Relaxed structures from a DFT study of N2 on Te's site in free-standing monolayer 2H-MoTe2

They can include metastable forms and reference structures, such as a clean host or a free molecule. Learned potentials proposed many of the starting structures, and made any amorphous part.

A slab (Mo36N2Te71, charge -1, net moment 1 μB), relaxed in HSE06:
109
Lattice="21.0747 0 0 -10.5374 18.2512 0 0 0 20" pbc="T T F"
Te 0.068 1.988 8.014
Te 3.569 2.014 8.222
Te -8.739 17.194 8.222
Te 7.045 2.019 8.292
Te 10.526 2.019 8.317
Te 14 2.007 8.269
Te 1.743 5.05 8.269
Te 5.269 5.068 8.298
Te 8.774 5.071 8.321
Te 12.279 5.06 8.338
Te 15.779 5.085 8.337
Te -0.014 8.082 8.32
Te 3.499 8.092 8.34
Te 7.019 8.114 8.332
Te 10.533 8.114 8.333
Te 14.051 8.128 8.338
Te -3.519 8.167 8.268
Te -1.743 11.144 8.341
Te 1.765 11.142 8.333
Te -5.267 11.168 8.317
Te 5.273 11.151 8.337
Te 8.776 11.158 8.332
Te 12.289 11.159 8.321
Te -7.006 14.183 8.292
Te -3.489 14.185 8.306
Te 0.018 14.186 8.32
Te 3.528 14.195 8.333
Te 7.036 14.217 8.341
Te 10.539 14.196 8.298
Te -5.226 17.213 8.264
Te -1.735 17.223 8.306
Te 1.772 17.231 8.341
Te 5.288 17.266 8.32
Te 8.792 17.258 8.268
Te 17.613 2.121 8.439
Te -1.811 4.982 8.438
Mo 0.088 0.072 9.958
Mo 1.737 2.928 9.958
Mo -7.003 18.239 10.015
Mo 14.067 0.023 10.114
Mo 5.272 3.026 10.063
Mo 8.768 3.035 10.1
Mo 12.275 3.006 10.112
Mo 15.632 3.032 10.114
Mo 3.495 6.02 10.089
Mo 0.024 6.056 10.1
Mo 7.01 6.074 10.104
Mo 10.518 6.081 10.114
Mo 14.021 6.1 10.115
Mo -3.591 6.239 10.111
Mo -1.767 9.1 10.113
Mo 1.734 9.109 10.114
Mo 5.263 9.116 10.119
Mo 8.777 9.128 10.118
Mo 12.286 9.144 10.114
Mo -5.247 9.16 10.111
Mo -7.025 12.182 10.1
Mo -3.513 12.176 10.106
Mo 0.017 12.169 10.115
Mo 3.522 12.163 10.121
Mo 7.03 12.177 10.12
Mo 10.538 12.185 10.104
Mo -8.765 15.214 10.063
Mo -5.255 15.209 10.077
Mo -1.744 15.203 10.101
Mo 1.764 15.194 10.116
Mo 5.272 15.238 10.115
Mo 8.828 15.257 10.089
Mo -3.505 18.24 10.077
Mo -0.008 18.248 10.106
Mo 7.062 18.245 10.1
Mo -1.378 2.826 10.157
N 0.233 1.891 10.99
Te 3.469 2 11.808
Te 17.585 2.105 11.795
Te 1.72 4.92 11.839
Te -1.811 5.013 11.795
Te -5.281 17.244 11.847
Te -8.778 17.288 11.807
Te 8.893 17.345 11.839
Te 7.004 2.012 11.869
Te 10.512 2.019 11.897
Te 5.251 5.033 11.877
Te 8.763 5.06 11.894
Te 12.278 5.058 11.89
Te 15.782 5.085 11.892
Te -0.011 8.062 11.899
Te 3.49 8.057 11.878
Te 7.017 8.1 11.899
Te 10.536 8.113 11.9
Te 14.052 8.131 11.89
Te -1.75 11.147 11.884
Te 1.761 11.137 11.902
Te -5.273 11.18 11.896
Te 5.275 11.15 11.906
Te 8.788 11.166 11.899
Te 12.293 11.174 11.893
Te -7.021 14.221 11.87
Te -3.511 14.205 11.883
Te 0.004 14.193 11.902
Te 3.529 14.201 11.902
Te 7.061 14.242 11.878
Te 10.561 14.229 11.877
Te -1.764 17.232 11.884
Te 1.765 17.236 11.885
Te 5.307 17.272 11.9
Te 13.998 2.009 11.958
N -0.442 2.287 11.986
Te -3.521 8.166 11.956

A slab (Mo36N2Te71, charge -1, net moment 3 μB), relaxed in HSE06:
109
Lattice="21.0747 0 0 -10.5374 18.2512 0 0 0 20" pbc="T T F"
Te 0.052 1.998 8.015
Te 3.558 2.02 8.225
Te 13.972 1.981 8.235
Te -3.511 8.203 8.235
Te -8.751 17.202 8.224
Te 7.037 2.023 8.29
Te 10.522 2.023 8.326
Te 1.744 5.056 8.267
Te 5.271 5.072 8.301
Te 8.778 5.072 8.317
Te 12.296 5.058 8.331
Te -0.016 8.098 8.328
Te 3.5 8.096 8.338
Te 7.022 8.115 8.33
Te 10.542 8.109 8.339
Te 14.061 8.116 8.33
Te 1.764 11.147 8.33
Te -5.271 11.169 8.326
Te -1.742 11.164 8.331
Te 5.273 11.151 8.339
Te 8.777 11.155 8.329
Te 12.29 11.155 8.317
Te -7.014 14.188 8.289
Te -3.498 14.192 8.302
Te 0.009 14.191 8.32
Te 3.522 14.192 8.329
Te 7.033 14.214 8.338
Te 10.536 14.193 8.301
Te -5.236 17.218 8.266
Te -1.746 17.227 8.302
Te 1.754 17.22 8.332
Te 5.272 17.258 8.327
Te 8.787 17.255 8.267
Te 17.601 2.102 8.43
Te -1.801 5 8.43
Te 15.834 5.054 8.393
Mo 0.076 0.081 9.96
Mo 1.724 2.936 9.96
Mo -7.014 18.245 10.016
Mo 14.031 0.017 10.112
Mo 15.595 2.929 10.11
Mo 5.266 3.027 10.063
Mo 8.757 3.042 10.099
Mo 12.291 3.012 10.11
Mo 3.495 6.027 10.089
Mo 0.029 6.062 10.099
Mo 7.019 6.078 10.104
Mo 10.53 6.066 10.113
Mo 14.022 6.1 10.114
Mo -3.52 6.323 10.11
Mo -5.244 9.143 10.11
Mo -1.781 9.133 10.112
Mo 1.74 9.12 10.113
Mo 5.265 9.113 10.119
Mo 8.778 9.128 10.118
Mo 12.305 9.141 10.113
Mo -7.037 12.188 10.099
Mo -3.508 12.187 10.104
Mo 0.015 12.175 10.114
Mo 3.517 12.165 10.12
Mo 7.034 12.177 10.119
Mo 10.539 12.176 10.104
Mo -8.769 15.219 10.063
Mo -5.263 15.211 10.076
Mo -1.756 15.209 10.099
Mo 1.757 15.193 10.114
Mo 5.265 15.227 10.113
Mo 8.822 15.253 10.088
Mo -3.511 18.246 10.076
Mo -0.015 18.238 10.104
Mo 7.058 18.237 10.099
Mo -1.402 2.838 10.152
N 0.215 1.904 10.99
Te 3.46 2.006 11.808
Te 17.576 2.085 11.798
Te 1.721 4.928 11.84
Te -1.799 5.029 11.798
Te 15.839 5.051 11.836
Te -5.289 17.249 11.844
Te -8.788 17.294 11.808
Te 8.886 17.339 11.84
Te 6.998 2.016 11.871
Te 10.51 2.021 11.884
Te 5.253 5.038 11.874
Te 8.768 5.061 11.896
Te 12.294 5.055 11.896
Te -0.014 8.08 11.889
Te 3.49 8.062 11.88
Te 7.021 8.101 11.901
Te 10.545 8.107 11.891
Te 14.063 8.119 11.896
Te 1.759 11.143 11.903
Te -5.277 11.181 11.884
Te -1.75 11.167 11.89
Te 5.275 11.15 11.902
Te 8.789 11.163 11.901
Te 12.295 11.169 11.896
Te -7.028 14.225 11.871
Te -3.519 14.211 11.884
Te -0.005 14.198 11.899
Te 3.523 14.198 11.903
Te 7.057 14.24 11.879
Te 10.557 14.225 11.873
Te -1.773 17.236 11.885
Te 1.747 17.225 11.89
Te 5.289 17.266 11.889
Te 13.971 1.983 11.985
N -0.465 2.296 11.982
Te -3.513 8.202 11.985

A slab (Mo36N2Te71, charge -1, net moment 1 μB), relaxed in HSE06:
109
Lattice="21.0747 0 0 -10.5374 18.2512 0 0 0 20" pbc="T T F"
Te -0.02 1.95 8.001
Te -8.721 17.19 8.202
Te 8.712 17.173 8.201
Te 7.06 2.017 8.332
Te -3.506 8.134 8.308
Te 0.002 8.104 8.31
Te 14.058 8.101 8.349
Te 3.507 8.157 8.28
Te 8.775 11.133 8.315
Te 12.301 11.134 8.317
Te -5.263 11.157 8.326
Te -1.753 11.157 8.34
Te 1.749 11.156 8.342
Te 5.262 11.157 8.323
Te -6.999 14.185 8.308
Te -3.501 14.205 8.331
Te 0.001 14.207 8.339
Te 3.499 14.2 8.328
Te 6.995 14.172 8.297
Te 10.537 14.17 8.286
Te 5.25 17.245 8.327
Te -5.256 17.266 8.338
Te 10.55 2.026 8.38
Te 14.047 2.025 8.353
Te 3.48 2.116 8.432
Te 17.584 2.076 8.391
Te -1.757 5.015 8.383
Te 1.763 4.997 8.414
Te 8.786 5.049 8.374
Te 5.283 5.054 8.376
Te 12.299 5.056 8.371
Te 15.796 5.051 8.351
Te 7.015 8.1 8.352
Te 10.536 8.089 8.351
Te -1.751 17.246 8.37
Te 1.756 17.245 8.36
Mo 10.523 18.154 9.915
Mo 7.026 0.018 10.149
Mo 14.058 0.005 10.142
Mo -1.484 2.897 10.142
Mo -0.01 6.114 10.11
Mo 7.041 6.086 10.147
Mo 14.058 6.082 10.145
Mo 17.517 6.146 10.117
Mo 3.559 6.215 10.115
Mo -5.256 9.14 10.119
Mo -1.744 9.118 10.117
Mo 1.75 9.114 10.115
Mo 5.243 9.146 10.118
Mo 8.778 9.129 10.122
Mo 12.296 9.124 10.122
Mo -3.518 12.177 10.118
Mo -0.002 12.182 10.123
Mo 3.517 12.178 10.116
Mo 7.027 12.168 10.101
Mo 10.537 12.156 10.087
Mo 14.047 12.168 10.103
Mo -8.782 15.218 10.055
Mo -5.263 15.217 10.108
Mo -1.754 15.203 10.134
Mo 1.759 15.209 10.133
Mo 5.268 15.206 10.104
Mo 8.766 15.202 10.053
Mo -7.074 18.228 10.087
Mo 7.057 18.226 10.078
Mo 1.387 2.855 10.153
Mo 5.39 3.007 10.172
Mo 8.787 3.016 10.166
Mo 12.315 3.028 10.163
Mo 15.77 3.038 10.157
Mo 10.544 6.07 10.151
Mo 0.011 18.247 10.157
N -0.048 1.635 10.869
N -0.025 2.51 11.779
Te -1.769 5.029 11.842
Te 1.785 5.018 11.811
Te 10.535 14.204 11.842
Te 8.831 17.239 11.823
Te -8.849 17.255 11.829
Te 10.554 2.019 11.948
Te 17.657 2.022 11.871
Te 3.411 2.053 11.851
Te 5.259 5.08 11.918
Te 8.782 5.065 11.938
Te 12.306 5.071 11.937
Te 15.819 5.068 11.934
Te -3.504 8.137 11.924
Te 0.003 8.096 11.919
Te 7.012 8.127 11.907
Te 10.536 8.118 11.913
Te 14.06 8.125 11.91
Te 3.505 8.158 11.949
Te -5.276 11.168 11.901
Te -1.757 11.154 11.898
Te 1.755 11.153 11.894
Te 5.275 11.17 11.9
Te 8.785 11.163 11.892
Te 12.289 11.163 11.892
Te -7.046 14.214 11.87
Te -3.526 14.201 11.909
Te 0.003 14.195 11.921
Te 3.525 14.198 11.906
Te 7.041 14.203 11.875
Te -1.761 17.226 11.927
Te 1.772 17.227 11.931
Te 5.311 17.237 11.891
Te -5.315 17.253 11.892
Te 7.058 1.999 11.999
Te 14.062 2.009 11.96

A slab (Mo36N2Te71, charge -1, net moment 1 μB), relaxed in HSE06:
109
Lattice="21.0747 0 0 -10.5374 18.2512 0 0 0 20" pbc="T T F"
Te 0.053 1.997 8.013
Te 3.557 2.021 8.225
Te 13.973 1.981 8.235
Te -3.51 8.202 8.235
Te -8.752 17.202 8.225
Te 7.038 2.023 8.288
Te 10.524 2.022 8.325
Te 1.746 5.055 8.265
Te 5.271 5.072 8.3
Te 8.779 5.072 8.315
Te 12.297 5.058 8.33
Te -0.016 8.098 8.326
Te 3.501 8.095 8.337
Te 7.023 8.114 8.327
Te 10.543 8.108 8.338
Te 14.062 8.115 8.33
Te 1.764 11.147 8.328
Te -5.271 11.169 8.325
Te -1.742 11.164 8.33
Te 5.274 11.151 8.337
Te 8.778 11.154 8.327
Te 12.291 11.154 8.315
Te -7.014 14.187 8.288
Te -3.498 14.192 8.301
Te 0.009 14.191 8.318
Te 3.522 14.192 8.327
Te 7.034 14.214 8.337
Te 10.537 14.193 8.299
Te -5.236 17.219 8.265
Te -1.746 17.227 8.301
Te 1.755 17.22 8.331
Te 5.273 17.258 8.327
Te 8.788 17.253 8.264
Te 17.602 2.101 8.43
Te -1.799 4.999 8.429
Te 15.838 5.051 8.395
Mo 0.072 0.081 9.96
Mo 1.721 2.938 9.96
Mo -7.014 18.245 10.015
Mo 14.032 0.018 10.111
Mo -1.401 2.837 10.147
Mo 15.594 2.927 10.113
Mo 5.268 3.028 10.062
Mo 8.758 3.042 10.098
Mo 12.292 3.012 10.11
Mo 3.496 6.026 10.087
Mo 0.032 6.06 10.096
Mo 7.02 6.078 10.102
Mo 10.531 6.066 10.112
Mo 14.024 6.099 10.114
Mo -3.519 6.325 10.112
Mo -5.243 9.142 10.109
Mo -1.781 9.133 10.111
Mo 1.74 9.12 10.111
Mo 5.266 9.113 10.117
Mo 8.779 9.127 10.115
Mo 12.306 9.141 10.111
Mo -7.036 12.188 10.098
Mo -3.508 12.187 10.103
Mo 0.016 12.175 10.112
Mo 3.518 12.165 10.118
Mo 7.035 12.176 10.117
Mo 10.54 12.175 10.102
Mo -8.769 15.218 10.062
Mo -5.263 15.211 10.075
Mo -1.756 15.209 10.098
Mo 1.758 15.192 10.112
Mo 5.266 15.226 10.111
Mo 8.823 15.253 10.087
Mo -3.511 18.246 10.075
Mo -0.014 18.238 10.103
Mo 7.062 18.236 10.096
N 0.211 1.905 10.997
Te 3.459 2.007 11.806
Te 17.576 2.084 11.795
Te 1.721 4.929 11.841
Te -1.798 5.03 11.795
Te 15.839 5.051 11.836
Te -5.289 17.249 11.843
Te -8.79 17.294 11.806
Te 8.886 17.338 11.841
Te 6.998 2.016 11.87
Te 10.51 2.021 11.883
Te 5.254 5.038 11.872
Te 8.769 5.061 11.894
Te 12.294 5.055 11.895
Te -0.013 8.079 11.887
Te 3.492 8.062 11.878
Te 7.021 8.1 11.899
Te 10.545 8.107 11.889
Te 14.064 8.119 11.895
Te 1.76 11.143 11.901
Te 5.276 11.15 11.9
Te -5.276 11.181 11.883
Te -1.749 11.168 11.888
Te 8.789 11.162 11.899
Te 12.295 11.169 11.894
Te -7.028 14.225 11.87
Te -3.519 14.211 11.883
Te -0.004 14.198 11.897
Te 3.523 14.198 11.901
Te 7.058 14.239 11.878
Te 10.558 14.224 11.872
Te -1.773 17.235 11.883
Te 1.748 17.224 11.888
Te 5.291 17.265 11.887
Te 13.97 1.982 11.987
N -0.466 2.299 11.987
Te -3.512 8.204 11.986

A slab (Mo36N2Te71, charge -2, net moment 2 μB), relaxed in r2SCAN+rVV10:
109
Lattice="21.2375 0 0 -10.6187 18.3922 0 0 0 20" pbc="T T F"
Te 0.052 2.005 7.993
Te 3.597 2.033 8.231
Te -8.805 17.327 8.23
Te 7.101 2.032 8.304
Te 10.612 2.033 8.343
Te 14.089 1.996 8.256
Te 1.754 5.086 8.283
Te 5.311 5.107 8.313
Te 8.853 5.106 8.335
Te 12.402 5.093 8.348
Te -0.01 8.169 8.332
Te 7.078 8.173 8.348
Te 14.179 8.17 8.346
Te -3.531 8.26 8.254
Te -1.751 11.25 8.346
Te 1.78 11.232 8.346
Te 8.849 11.24 8.345
Te 12.393 11.237 8.334
Te -5.303 11.251 8.34
Te -7.055 14.292 8.299
Te -3.516 14.299 8.318
Te 0.013 14.299 8.334
Te 3.551 14.301 8.345
Te 10.622 14.305 8.312
Te -5.268 17.348 8.278
Te -1.752 17.356 8.319
Te 1.771 17.35 8.347
Te 5.309 17.385 8.335
Te 8.851 17.385 8.266
Te 17.739 2.11 8.425
Te -1.801 5.045 8.423
Te 15.975 5.08 8.401
Te 3.529 8.156 8.35
Te 10.629 8.168 8.354
Te 5.316 11.235 8.355
Te 7.089 14.321 8.35
Mo 0.072 0.086 9.951
Mo 1.726 2.929 9.957
Mo -7.052 18.385 10.031
Mo 14.141 0.015 10.132
Mo -1.408 2.86 10.144
Mo 15.738 2.945 10.127
Mo 5.318 3.046 10.079
Mo 12.394 3.031 10.133
Mo 8.835 3.058 10.123
Mo 0.024 6.126 10.116
Mo 3.527 6.076 10.105
Mo 7.077 6.118 10.125
Mo 10.621 6.112 10.136
Mo 14.151 6.135 10.135
Mo -3.534 6.356 10.124
Mo -5.277 9.21 10.13
Mo -1.788 9.204 10.13
Mo 1.756 9.188 10.133
Mo 5.305 9.182 10.141
Mo 8.852 9.195 10.139
Mo 12.406 9.203 10.134
Mo -7.078 12.279 10.12
Mo -3.529 12.278 10.127
Mo 0.017 12.27 10.136
Mo 3.548 12.259 10.143
Mo 7.09 12.27 10.14
Mo 10.627 12.27 10.123
Mo -8.822 15.326 10.074
Mo -5.294 15.324 10.097
Mo -1.761 15.323 10.123
Mo 1.772 15.308 10.137
Mo 5.309 15.342 10.133
Mo 8.888 15.371 10.103
Mo -3.53 18.379 10.098
Mo -0.009 18.375 10.128
Mo 7.107 18.376 10.112
N 0.204 1.904 11.018
Te 3.478 2.023 11.828
Te 17.74 2.09 11.818
Te 1.721 4.943 11.847
Te -1.794 5.057 11.815
Te -8.862 17.432 11.814
Te 7.055 2.027 11.9
Te 10.6 2.033 11.915
Te 5.291 5.069 11.898
Te 8.842 5.096 11.922
Te 12.402 5.091 11.923
Te 15.984 5.076 11.862
Te -0.011 8.143 11.921
Te 3.516 8.116 11.909
Te 7.077 8.159 11.926
Te 10.631 8.168 11.921
Te 14.182 8.172 11.922
Te -1.759 11.25 11.918
Te 1.776 11.226 11.93
Te 5.319 11.234 11.93
Te 8.863 11.25 11.926
Te -5.309 11.262 11.913
Te 12.396 11.253 11.919
Te -7.076 14.334 11.898
Te -3.54 14.318 11.914
Te 0 14.306 11.931
Te 3.556 14.308 11.931
Te 10.645 14.342 11.893
Te 7.119 14.354 11.907
Te -5.327 17.38 11.871
Te -1.781 17.365 11.915
Te 1.768 17.356 11.92
Te 5.336 17.399 11.915
Te 8.963 17.491 11.854
Te 14.097 1.997 12.007
N -0.487 2.332 11.989
Te -3.53 8.252 12.003

A slab (Mo36N2Te71, charge -2), relaxed in r2SCAN+rVV10:
109
Lattice="21.2375 0 0 -10.6187 18.3922 0 0 0 20" pbc="T T F"
Te 0.078 1.994 8
Te 3.618 2.022 8.236
Te -8.787 17.315 8.236
Te 7.114 2.025 8.317
Te 10.62 2.03 8.341
Te 14.138 2.041 8.316
Te 1.749 5.079 8.291
Te 5.306 5.101 8.321
Te 15.883 5.135 8.315
Te -0.01 8.143 8.332
Te -3.546 8.195 8.315
Te -5.296 11.246 8.34
Te -7.044 14.285 8.315
Te -3.503 14.287 8.335
Te 0.026 14.291 8.348
Te 10.624 14.314 8.321
Te -5.252 17.338 8.289
Te -1.736 17.35 8.335
Te 5.332 17.397 8.334
Te 8.859 17.398 8.283
Te 8.843 5.105 8.351
Te 12.372 5.1 8.368
Te 3.525 8.15 8.364
Te 7.07 8.175 8.361
Te 10.612 8.179 8.355
Te 14.159 8.193 8.368
Te -1.754 11.218 8.37
Te 1.78 11.222 8.362
Te 5.313 11.238 8.364
Te 8.844 11.248 8.361
Te 12.39 11.248 8.351
Te 3.56 14.306 8.361
Te 7.092 14.329 8.365
Te 1.798 17.369 8.371
Te 17.75 2.147 8.452
Te -1.83 5.014 8.451
Mo 0.101 0.078 9.959
Mo 1.75 2.923 9.961
Mo -7.038 18.374 10.041
Mo 14.196 0.026 10.145
Mo 17.723 -0.001 10.126
Mo 5.33 3.041 10.089
Mo 8.85 3.048 10.134
Mo 12.376 3.025 10.144
Mo 15.787 3.142 10.137
Mo 0.012 6.115 10.128
Mo 3.52 6.066 10.116
Mo 7.062 6.116 10.136
Mo 10.598 6.136 10.146
Mo 14.147 6.138 10.143
Mo 17.561 6.215 10.136
Mo -5.28 9.229 10.143
Mo -1.771 9.152 10.144
Mo 1.745 9.171 10.146
Mo 12.375 9.211 10.146
Mo -7.063 12.271 10.133
Mo -3.536 12.262 10.141
Mo 10.623 12.284 10.136
Mo -8.814 15.321 10.087
Mo -5.282 15.32 10.11
Mo -1.745 15.314 10.137
Mo 5.318 15.361 10.146
Mo 8.894 15.38 10.116
Mo -3.519 18.372 10.111
Mo 0.002 18.39 10.141
Mo -1.369 2.835 10.165
Mo 5.298 9.188 10.153
Mo 8.846 9.199 10.151
Mo 0.019 12.258 10.15
Mo 3.55 12.257 10.155
Mo 7.082 12.275 10.153
Mo 1.783 15.312 10.15
N 0.245 1.892 11.025
Te 3.495 2.014 11.836
Te 17.746 2.132 11.817
Te -1.824 5.026 11.815
Te -8.845 17.425 11.829
Te 7.066 2.022 11.909
Te 10.607 2.032 11.941
Te 1.715 4.928 11.856
Te 5.285 5.063 11.911
Te 8.832 5.096 11.929
Te 12.375 5.099 11.923
Te -0.01 8.113 11.946
Te 3.513 8.109 11.918
Te 7.069 8.159 11.935
Te 10.614 8.177 11.943
Te 14.161 8.193 11.923
Te -1.761 11.217 11.922
Te 1.776 11.215 11.94
Te 5.316 11.236 11.946
Te -5.304 11.257 11.94
Te 8.858 11.257 11.936
Te 12.392 11.262 11.928
Te -7.066 14.328 11.91
Te -3.528 14.307 11.925
Te 0.014 14.298 11.945
Te 3.564 14.313 11.941
Te 7.123 14.361 11.918
Te 10.648 14.351 11.909
Te -5.314 17.374 11.885
Te -1.765 17.36 11.926
Te 1.795 17.375 11.922
Te 5.36 17.411 11.944
Te 8.975 17.508 11.86
Te 14.146 2.044 11.97
N -0.45 2.311 12
Te 15.891 5.131 11.962
Te -3.545 8.186 11.968

A slab (Mo36N2Te71, charge -2, net moment 2 μB), relaxed in r2SCAN+rVV10:
109
Lattice="21.2375 0 0 -10.6187 18.3922 0 0 0 20" pbc="T T F"
Te -0.003 2.139 7.537
Te 3.56 2.034 7.638
Te 17.685 2.032 7.649
Te -1.789 5.177 7.602
Te 1.79 5.171 7.606
Te 7.078 2.037 7.718
Te 10.62 2.044 7.723
Te 14.163 2.037 7.719
Te 5.305 5.115 7.701
Te 8.848 5.107 7.723
Te 12.391 5.107 7.724
Te 15.935 5.114 7.702
Te -3.539 8.201 7.698
Te 0.002 8.213 7.683
Te 3.542 8.201 7.697
Te 7.076 8.18 7.721
Te 10.62 8.179 7.728
Te 14.164 8.179 7.72
Te -5.299 11.246 7.72
Te 5.302 11.246 7.722
Te 8.841 11.249 7.743
Te 12.4 11.247 7.741
Te -1.766 11.264 7.71
Te 1.77 11.264 7.711
Te -7.067 14.303 7.7
Te -3.546 14.32 7.738
Te 0.002 14.319 7.719
Te 3.549 14.321 7.739
Te 7.066 14.302 7.699
Te 10.618 14.296 7.734
Te -5.338 17.371 7.715
Te -1.773 17.376 7.721
Te 1.777 17.376 7.723
Te 5.343 17.372 7.721
Te -8.982 17.417 7.881
Te 8.982 17.41 7.884
Mo -1.751 3.127 9.329
Mo 1.76 3.108 9.323
Mo -0.001 6.141 9.431
Mo 3.55 0.035 9.505
Mo 10.62 0.003 9.516
Mo 17.698 0.025 9.514
Mo 5.285 3.067 9.481
Mo 8.846 3.062 9.514
Mo 12.394 3.061 9.514
Mo 15.952 3.067 9.483
Mo -3.517 6.149 9.472
Mo 3.521 6.149 9.471
Mo 7.07 6.131 9.505
Mo 10.619 6.13 9.516
Mo 14.17 6.132 9.505
Mo -5.296 9.2 9.509
Mo -1.765 9.215 9.492
Mo 1.769 9.215 9.492
Mo 5.298 9.199 9.51
Mo 8.843 9.191 9.519
Mo 12.398 9.19 9.519
Mo -7.043 12.274 9.522
Mo -3.531 12.262 9.515
Mo 0.001 12.276 9.51
Mo 3.533 12.263 9.516
Mo 7.046 12.276 9.524
Mo 10.623 12.257 9.529
Mo 8.809 15.209 9.543
Mo 12.426 15.212 9.541
Mo -5.331 15.338 9.523
Mo -1.761 15.339 9.517
Mo 1.764 15.338 9.518
Mo 5.332 15.337 9.526
Mo -3.551 18.382 9.51
Mo 3.555 18.384 9.513
Mo -0.01 0.488 9.668
Te 3.435 2.091 11.245
Te 17.806 2.094 11.242
Te 1.718 5.045 11.218
Te -1.717 5.056 11.228
Te 7.043 2.048 11.288
Te 10.619 2.046 11.307
Te 14.196 2.049 11.292
Te 5.274 5.107 11.274
Te 8.838 5.108 11.302
Te 12.401 5.108 11.301
Te 15.966 5.108 11.275
Te -3.515 8.164 11.288
Te 0.002 8.152 11.261
Te 3.517 8.162 11.288
Te 7.065 8.169 11.303
Te 10.62 8.174 11.308
Te 14.175 8.169 11.303
Te -5.29 11.233 11.312
Te -1.76 11.24 11.303
Te 1.763 11.239 11.303
Te 5.293 11.232 11.312
Te 8.836 11.24 11.305
Te 12.406 11.239 11.305
Te -3.54 14.317 11.3
Te 0.001 14.312 11.311
Te 3.542 14.316 11.303
Te 10.619 14.284 11.342
Te -8.902 17.378 11.253
Te -5.34 17.393 11.312
Te -1.777 17.381 11.308
Te 1.779 17.381 11.308
Te 5.341 17.392 11.317
Te 8.902 17.367 11.261
N -0.012 1.575 11.418
Te -7.049 14.29 11.357
Te 7.049 14.287 11.361
N -0.011 1.979 12.463

A slab (Mo36N2Te71, charge -2), relaxed in HSE06:
109
Lattice="21.0747 0 0 -10.5374 18.2512 0 0 0 20" pbc="T T F"
Te 0.081 1.978 8.008
Te 3.593 2 8.235
Te -8.714 17.184 8.236
Te 7.056 2.011 8.318
Te 10.533 2.017 8.338
Te 14.023 2.03 8.318
Te 1.727 5.04 8.298
Te 5.258 5.065 8.32
Te 8.766 5.07 8.35
Te 15.746 5.105 8.315
Te -3.526 8.135 8.318
Te -0.016 8.08 8.335
Te -5.26 11.164 8.338
Te 12.287 11.167 8.35
Te -6.993 14.178 8.316
Te -3.477 14.178 8.335
Te 0.025 14.182 8.35
Te 10.537 14.208 8.319
Te -5.208 17.204 8.284
Te -1.722 17.217 8.335
Te 5.288 17.268 8.335
Te 8.789 17.275 8.292
Te 12.266 5.065 8.369
Te 3.49 8.089 8.371
Te 7.008 8.117 8.363
Te 10.521 8.122 8.354
Te 14.041 8.139 8.368
Te -1.743 11.13 8.375
Te 1.763 11.138 8.366
Te 5.267 11.155 8.366
Te 8.769 11.167 8.362
Te 3.529 14.199 8.365
Te 7.034 14.226 8.372
Te 1.783 17.239 8.375
Te 17.61 2.138 8.462
Te -1.826 4.975 8.461
Mo 0.108 0.08 9.957
Mo 1.742 2.897 9.958
Mo -6.975 18.227 10.034
Mo 10.535 0.002 10.134
Mo 14.087 0.03 10.14
Mo 17.575 0.001 10.125
Mo 5.284 3.023 10.081
Mo 8.779 3.029 10.125
Mo 12.27 3.005 10.137
Mo 15.655 3.133 10.131
Mo 3.489 6.016 10.112
Mo 0.004 6.076 10.127
Mo 6.999 6.072 10.129
Mo 10.506 6.095 10.139
Mo 14.024 6.099 10.136
Mo 17.408 6.17 10.13
Mo -1.762 9.08 10.14
Mo 1.722 9.105 10.144
Mo 5.253 9.121 10.149
Mo 8.771 9.133 10.145
Mo 12.269 9.148 10.138
Mo -5.248 9.166 10.137
Mo -7.013 12.177 10.125
Mo -3.514 12.169 10.134
Mo 0.016 12.167 10.146
Mo 7.022 12.184 10.148
Mo 10.534 12.197 10.128
Mo -8.754 15.205 10.079
Mo -5.24 15.204 10.101
Mo -1.733 15.197 10.13
Mo 1.766 15.197 10.146
Mo 5.269 15.25 10.143
Mo 8.828 15.266 10.111
Mo -3.493 18.229 10.102
Mo -1.351 2.81 10.16
Mo 3.52 12.164 10.153
N 0.246 1.88 11.031
Te 3.475 1.994 11.822
Te 17.603 2.127 11.796
Te 1.695 4.887 11.842
Te -1.822 4.987 11.796
Te -8.77 17.288 11.816
Te 8.906 17.381 11.846
Te 7.009 2.008 11.891
Te 10.519 2.019 11.928
Te 5.24 5.025 11.9
Te 8.756 5.06 11.914
Te 12.267 5.064 11.908
Te 15.753 5.102 11.948
Te 3.479 8.047 11.904
Te -0.016 8.054 11.94
Te 7.008 8.099 11.922
Te 10.525 8.12 11.929
Te 14.043 8.139 11.908
Te -1.753 11.131 11.908
Te 1.758 11.133 11.93
Te -5.27 11.175 11.928
Te 5.271 11.153 11.937
Te 8.784 11.175 11.923
Te 12.29 11.182 11.913
Te -7.015 14.22 11.891
Te -3.503 14.199 11.91
Te 0.01 14.19 11.933
Te 3.532 14.206 11.931
Te 10.563 14.245 11.898
Te 7.065 14.257 11.903
Te -5.269 17.238 11.873
Te -1.753 17.229 11.911
Te 1.778 17.248 11.907
Te 5.312 17.282 11.938
Te 14.03 2.036 11.956
N -0.454 2.293 11.992
Te -3.528 8.127 11.955
